Relaxed structures: Pna21 CdP2(010) on Aea2 Si2CN4(100)

2 cells of CdP2(010) on 3 of Si2CN4(100), with [100] along [01-3]; the film is strained by +2.2% and −3.5% in the plane and +0.9% along its normal. The learned potential PET-MAD placed the film on the substrate, for up to three pairs of terminations. DFT then relaxed up to 6 Å on each side of the interface, with the rest of the substrate held and the rest of the film rigid, and the same atoms of each slab alone.

The interface (21 C, 28 Cd, 84 N, 56 P and 42 Si atoms), relaxed in r2SCAN+rVV10:
231
Lattice="7.2527 6.9684 0 -7.2527 6.9684 0 0 0 53.76" pbc="T T F"
N -0.733 2.68 7.359
N -3.151 9.649 7.359
N 1.685 9.649 7.359
N -4.987 5.424 7.846
N -0.152 5.425 7.846
N 4.683 5.424 7.846
C -5.122 6.603 7.815
C -0.287 6.603 7.815
C 4.548 6.603 7.815
N -5.366 7.804 7.784
N -0.531 7.804 7.784
N 4.304 7.804 7.784
Si -2.223 2.332 7.853
Si -4.64 9.3 7.853
Si 0.195 9.3 7.853
Si -0.022 3.79 8.375
Si -2.439 10.758 8.375
Si 2.396 10.758 8.375
N -3.172 3.497 8.651
N 1.663 3.497 8.651
N -0.755 10.465 8.651
N -0.738 3.741 9.991
N -3.155 10.709 9.991
N 1.68 10.709 9.991
Si -2.417 4.102 10.11
Si 2.419 4.102 10.11
Si 0.001 11.07 10.11
N -2.688 5.763 10.293
N 2.147 5.763 10.293
N -0.27 12.732 10.293
C -2.635 6.93 10.592
C 2.201 6.93 10.592
C 7.036 6.93 10.592
N -0.228 1.131 10.878
N -2.646 8.1 10.878
N 2.189 8.1 10.878
Si 0.004 2.788 11.218
Si -2.413 9.756 11.218
Si 2.422 9.756 11.218
N -3.163 3.189 11.377
N 1.672 3.189 11.377
N -0.746 10.158 11.377
N -0.737 3.167 12.729
N -3.154 10.136 12.729
N 1.681 10.136 12.729
Si -2.412 2.816 12.883
Si 2.423 2.816 12.883
Si 0.005 9.784 12.883
N -5.109 8.164 13.268
N -0.274 8.164 13.268
N 4.561 8.164 13.268
C -5.077 6.968 13.409
C -0.242 6.968 13.409
C 4.593 6.968 13.409
N -5.109 5.772 13.55
N -0.274 5.772 13.55
N 4.561 5.772 13.55
Si 0.005 4.153 13.934
Si -2.412 11.121 13.934
Si 2.423 11.121 13.934
N -3.154 3.801 14.089
N 1.681 3.801 14.089
N -0.737 10.769 14.089
N -0.737 3.801 15.452
N -3.154 10.769 15.452
N 1.681 10.769 15.452
Si -2.412 4.153 15.606
Si 2.423 4.153 15.606
Si 0.005 11.121 15.606
N -2.692 5.772 15.991
N 2.144 5.772 15.991
N -0.274 12.741 15.991
C -2.66 6.968 16.132
C 2.175 6.968 16.132
C 7.01 6.968 16.132
N -0.274 1.196 16.273
N -2.692 8.164 16.273
N 2.144 8.164 16.273
Si 0.005 2.816 16.658
Si -2.412 9.784 16.658
Si 2.423 9.784 16.658
N -3.154 3.167 16.812
N 1.681 3.167 16.812
N -0.737 10.136 16.812
N -0.737 3.167 18.175
N -3.154 10.136 18.175
N 1.681 10.136 18.175
Si -2.412 2.816 18.33
Si 2.423 2.816 18.33
Si 0.005 9.784 18.33
N -5.109 8.164 18.714
N -0.274 8.164 18.714
N 4.561 8.164 18.714
C -5.077 6.968 18.856
C -0.242 6.968 18.856
C 4.593 6.968 18.856
N -5.109 5.772 18.997
N -0.274 5.772 18.997
N 4.561 5.772 18.997
Si 0.005 4.153 19.381
Si -2.412 11.121 19.381
Si 2.423 11.121 19.381
N -3.154 3.801 19.536
N 1.681 3.801 19.536
N -0.737 10.769 19.536
N -0.735 3.806 20.894
N 1.677 10.732 20.881
N -3.157 10.759 20.911
Si 0.008 11.14 21.035
Si -2.411 4.192 21.052
Si 2.427 4.18 21.051
N -2.691 5.84 21.4
N 2.175 5.832 21.392
N -0.197 12.79 21.364
C 7.049 6.997 21.611
C -2.661 7.015 21.69
C 2.179 7.001 21.683
N -0.264 1.206 21.86
N -2.688 8.184 21.994
N 2.122 8.167 21.998
Si 0.019 2.842 22.118
Si 2.44 9.828 22.139
Si -2.433 9.865 22.219
N -3.134 3.191 22.255
N 1.692 3.222 22.284
N -0.747 10.214 22.259
N -0.736 3.357 23.601
N 1.701 10.467 23.593
N -3.172 10.364 23.725
Si 0.016 10.146 23.806
Si -2.412 3.009 23.858
Si 2.382 3.139 23.908
N -0.549 6.117 24.03
C -0.315 7.315 24.171
Si 0.105 4.627 24.328
N 4.745 8.317 24.277
N -0.146 8.487 24.281
Si -4.56 4.569 24.487
C 4.595 7.153 24.506
N -5.165 8.503 24.476
C -5.123 7.312 24.58
N -5.166 6.096 24.706
N 1.626 4.343 24.847
N 4.333 5.986 24.773
N -3.102 4.068 24.945
N -0.687 11.177 24.887
Si -2.361 11.312 24.976
Cd 2.302 6.136 26.205
Cd -0.144 10.647 26.963
P 0.169 6.905 27.205
P -2.709 10.904 27.237
P 3.909 5.828 28.184
P -3.059 8.991 28.264
P 0.539 8.752 28.352
P 0.365 5.306 28.65
Cd 6.02 6.672 29.329
Cd 2.512 10.01 29.37
P 2.374 5.381 29.623
P -1.258 8.886 29.579
P -1.04 2.192 29.704
P -4.754 5.571 29.658
Cd 2.691 2.903 30.291
Cd -1.069 6.431 30.483
P 0.541 12.495 30.738
P 4.293 8.991 30.811
P 0.45 2.084 31.3
P -3.296 5.535 31.294
Cd 2.934 6.951 31.601
Cd -0.707 10.437 31.6
P -3.044 3.585 32.309
P -6.679 7.063 32.269
P 0.529 7.041 32.495
P -3.108 10.511 32.485
Cd -0.632 3.48 33.201
Cd -4.258 6.964 33.201
P 4.017 5.528 33.437
P 0.39 9.012 33.437
P 0.503 5.564 34.08
P -3.123 9.048 34.08
Cd 6.219 6.52 34.271
Cd 2.593 10.005 34.271
P 2.513 5.421 34.978
P -1.113 8.905 34.978
P -1.117 1.939 35.236
P -4.743 5.423 35.236
Cd 2.593 3.031 35.942
Cd -1.034 6.515 35.942
P 4.127 9.049 36.134
P 0.5 12.533 36.134
P 0.39 2.041 36.777
P -3.237 5.525 36.777
Cd 2.994 6.96 37.009
Cd -0.633 10.444 37.009
P -3.047 3.54 37.714
P -6.674 7.024 37.714
P 0.579 7.027 37.95
P -3.047 10.511 37.95
Cd -0.632 3.48 38.65
Cd -4.258 6.964 38.65
P 4.017 5.528 38.886
P 0.39 9.012 38.886
P 0.503 5.564 39.529
P -3.123 9.048 39.529
Cd 6.219 6.52 39.719
Cd 2.593 10.005 39.719
P 2.513 5.421 40.427
P -1.113 8.905 40.427
P -1.174 1.928 40.64
P -4.801 5.412 40.64
Cd 2.612 3.058 41.382
Cd -1.014 6.543 41.382
P 4.103 9.061 41.616
P 0.477 12.546 41.616
P 0.407 1.998 42.12
P -3.219 5.482 42.12
Cd 3.043 6.93 42.522
Cd -0.584 10.414 42.522
P -3.238 3.557 43.225
P -6.864 7.041 43.225
P 0.568 7.111 43.371
P -3.058 10.595 43.371
Cd -0.734 3.655 43.655
Cd -4.36 7.139 43.655
P 4.162 5.585 44.42
P 0.536 9.069 44.42
P 0.589 5.476 44.824
P -3.038 8.96 44.824
P 2.553 5.747 45.877
P -1.074 9.232 45.877
Cd 2.838 3.349 46.394
Cd -0.788 6.833 46.394

The strained slab of Pna21 CdP2(010) alone (28 Cd and 56 P atoms), relaxed in r2SCAN+rVV10:
84
Lattice="7.2527 6.9684 0 -7.2527 6.9684 0 0 0 33.6" pbc="T T F"
Cd 2.702 6.818 6.986
Cd -0.925 10.301 6.988
P 0.277 7.009 7.336
P -3.349 10.493 7.339
P 4.126 5.442 8.458
P 0.501 8.925 8.459
P 0.493 5.375 8.79
P -3.135 8.857 8.792
Cd 6.094 6.592 9.625
Cd 2.468 10.076 9.626
P 2.467 5.435 9.879
P -1.16 8.92 9.878
P -1.069 2.13 9.97
P -4.694 5.614 9.974
Cd 2.672 2.954 10.69
Cd -0.952 6.44 10.689
P 4.253 9.028 11.082
P 0.625 12.512 11.082
P 0.424 2.09 11.573
P -3.199 5.575 11.574
Cd 2.987 6.97 11.902
Cd -0.64 10.454 11.902
P -2.998 3.617 12.585
P -6.624 7.101 12.585
P 0.58 7.042 12.78
P -3.047 10.526 12.779
Cd -0.579 3.489 13.492
Cd -4.205 6.973 13.492
P 4.07 5.536 13.728
P 0.443 9.021 13.728
P 0.557 5.573 14.371
P -3.07 9.057 14.371
Cd 6.272 6.529 14.561
Cd 2.646 10.013 14.561
P 2.566 5.43 15.269
P -1.06 8.914 15.269
P -1.064 1.948 15.526
P -4.69 5.432 15.526
Cd 2.646 3.039 16.232
Cd -0.981 6.524 16.232
P 4.18 9.057 16.424
P 0.553 12.542 16.424
P 0.443 2.05 17.067
P -3.183 5.534 17.067
Cd 3.047 6.968 17.299
Cd -0.58 10.453 17.299
P -2.994 3.549 18.005
P -6.621 7.033 18.005
P 0.633 7.036 18.241
P -2.994 10.52 18.241
Cd -0.579 3.489 18.94
Cd -4.205 6.973 18.94
P 4.07 5.536 19.176
P 0.443 9.021 19.176
P 0.557 5.573 19.819
P -3.07 9.057 19.819
Cd 6.272 6.529 20.01
Cd 2.646 10.013 20.01
P 2.566 5.43 20.717
P -1.06 8.914 20.717
P -1.121 1.937 20.93
P -4.748 5.421 20.93
Cd 2.666 3.067 21.672
Cd -0.961 6.551 21.672
P 4.157 9.07 21.906
P 0.53 12.554 21.906
P 0.46 2.006 22.41
P -3.166 5.491 22.41
Cd 3.096 6.939 22.813
Cd -0.531 10.423 22.813
P -3.185 3.566 23.516
P -6.811 7.05 23.516
P 0.622 7.119 23.661
P -3.005 10.604 23.661
Cd -0.681 3.664 23.946
Cd -4.307 7.148 23.946
P 4.215 5.593 24.711
P 0.589 9.078 24.711
P 0.642 5.485 25.114
P -2.985 8.969 25.114
P 2.606 5.756 26.167
P -1.021 9.24 26.167
Cd 2.891 3.358 26.684
Cd -0.735 6.842 26.684
